Relaxed crystal structures

B3AsO6 (C2), relaxed in r2SCAN:
{"group": "C2", "cell": {"a": 6.972, "b": 5.093, "c": 6.288, "beta": 105.79}, "sites": [["As", "2b", 0, 0.713, 0.5], ["B", "2a", 0, -0.0739, 0], ["B", "4c", 0.7543, 0.0866, 0.203], ["O", "4c", 0.8478, 0.0901, 0.0439], ["O", "4c", 0.0912, 0.7493, 0.1932], ["O", "4c", 0.8072, 0.9415, 0.3943]]}

B3AsO6 (Pnn2), relaxed in r2SCAN:
{"group": "Pnn2", "cell": {"a": 6.269, "b": 6.273, "c": 5.896}, "sites": [["B", "2a", 0, 0, 0], ["As", "2b", 0, 0.5, 0.8585], ["B", "4c", 0.7577, 0.3046, 0.1867], ["O", "4c", 0.8414, 0.1083, 0.1415], ["O", "4c", 0.1034, 0.1744, 0.8582], ["O", "4c", 0.7987, 0.4834, 0.0696]]}

AlB2AsO6 (C2), relaxed in r2SCAN:
{"group": "C2", "cell": {"a": 7.262, "b": 5.475, "c": 6.691, "beta": 107.05}, "sites": [["As", "2b", 0, 0.78, 0.5], ["Al", "2a", 0, -0.0152, 0], ["B", "4c", 0.7552, 0.1466, 0.2263], ["O", "4c", 0.8365, 0.1674, 0.0722], ["O", "4c", 0.0994, 0.7964, 0.2229], ["O", "4c", 0.8115, -0.0092, 0.3958]]}

BAsO3 (Cc), relaxed in r2SCAN:
{"group": "Cc", "cell": {"a": 4.742, "b": 7.678, "c": 7.967, "beta": 106.77}, "sites": [["As", "4a", 0.475, -0.0071, 0.855], ["B", "4a", 0.8092, 0.8041, 0.1598], ["O", "4a", 0.9832, 0.6574, 0.1812], ["O", "4a", 0.7854, 0.8977, 1.0106], ["O", "4a", 0.6876, 0.8424, 0.292]]}

GaB2AsO6 (C2), relaxed in r2SCAN:
{"group": "C2", "cell": {"a": 7.317, "b": 5.473, "c": 6.736, "beta": 107.6}, "sites": [["As", "2b", 0, 0.78, 0.5], ["Ga", "2a", 0, -0.0009, 0], ["B", "4c", 0.7562, 0.1553, 0.2285], ["O", "4c", 0.8337, 0.1953, 0.075], ["O", "4c", 0.1007, 0.8006, 0.2316], ["O", "4c", 0.8126, -0.0107, 0.3894]]}
